Relaxed surfaces of Sc2Mg2Zn (I4/mmm)

Miller indices refer to the conventional cell with roughly a = 3.3 Å, c = 19.6 Å. A slab's termination, or an adsorbate's site, needn't be the most stable one. Unless it was free, the lattice is the bulk crystal's, which may come from another functional.

A (001) slab (4 Mg, 4 Sc and 2 Zn atoms, net moment 0.2 μB), relaxed in r2SCAN+rVV10:
10
Lattice="3.3308 0 0 0 3.3308 0 0 0 31.9911" pbc="T T F"
Mg 1.665 1.665 7.415
Sc 0 0 9.56
Zn 1.665 1.665 11.184
Sc 0 0 12.826
Mg 1.665 1.665 15.004
Mg 0 0 16.987
Sc 1.665 1.665 19.165
Zn 0 0 20.807
Sc 1.665 1.665 22.431
Mg 0 0 24.576
